Relaxed point defects in BiInS (C2/m)

Each is one defect in a periodic cell, named by the atoms that it adds and removes. Nearby atoms may have rearranged, and its site needn't be the most stable one. Unless it was free, the lattice is the bulk crystal's, which may come from another functional.

In in place of one Bi atom (Bi15In17S16, charge +3, atomic moments summing to 0.7 μB), loosely relaxed in r2SCAN+rVV10:
48
Lattice="3.4347 -8.1685 -7.0072 3.4347 8.1685 -7.0072 9.046 0 7.1267" pbc="T T T"
In 5.459 1.03 -10.518
Bi 8.354 1.561 -10.344
S 5.294 -2.062 -7.936
S 11.581 0.016 -7.894
S 5.185 1.925 -7.797
In 7.864 -2.039 -7.702
In 14.186 -0.011 -7.627
S 5.329 6.222 -7.626
S 5.266 -6.342 -7.476
In 7.775 1.865 -7.518
In 11.626 -2.034 -6.364
In 11.528 2.066 -6.38
In 5.309 -4.073 -6.288
In 5.241 4.051 -6.288
In 5.267 -0.168 -6.22
S 7.879 -4.036 -6.097
S 7.838 3.931 -6.091
S 7.891 -0.124 -6.001
Bi 10.007 2.25 -3.95
Bi 10.107 -6.097 -3.887
Bi 3.722 -3.792 -3.915
Bi 10.137 -2.389 -3.941
Bi 10.15 6.138 -3.898
Bi 3.852 -0.056 -3.753
Bi 3.777 4.127 -3.847
Bi 5.94 6.151 -3.174
Bi 11.773 -0.009 -3.087
Bi 12.342 -4.219 -2.978
Bi 5.889 2.095 -2.969
Bi 12.24 4.095 -3.049
Bi 6.022 -2.077 -2.921
S 8.216 4.141 -0.961
S 8.22 -4.091 -0.939
S 8.201 0.038 -0.929
In 10.785 -4.044 -0.569
In 10.798 4.127 -0.566
In 4.499 -2.091 -0.52
In 4.425 1.972 -0.514
In 10.743 0.094 -0.442
In 8.125 -2.026 0.61
In 8.091 2.107 0.617
S 10.689 -6.161 1.043
S 10.713 -2.007 0.979
S 10.691 2.124 1.04
S 10.761 6.188 0.999
S 4.692 -0.052 1.074
In 2.158 -0.147 1.183
Bi 8.78 0.03 3.931
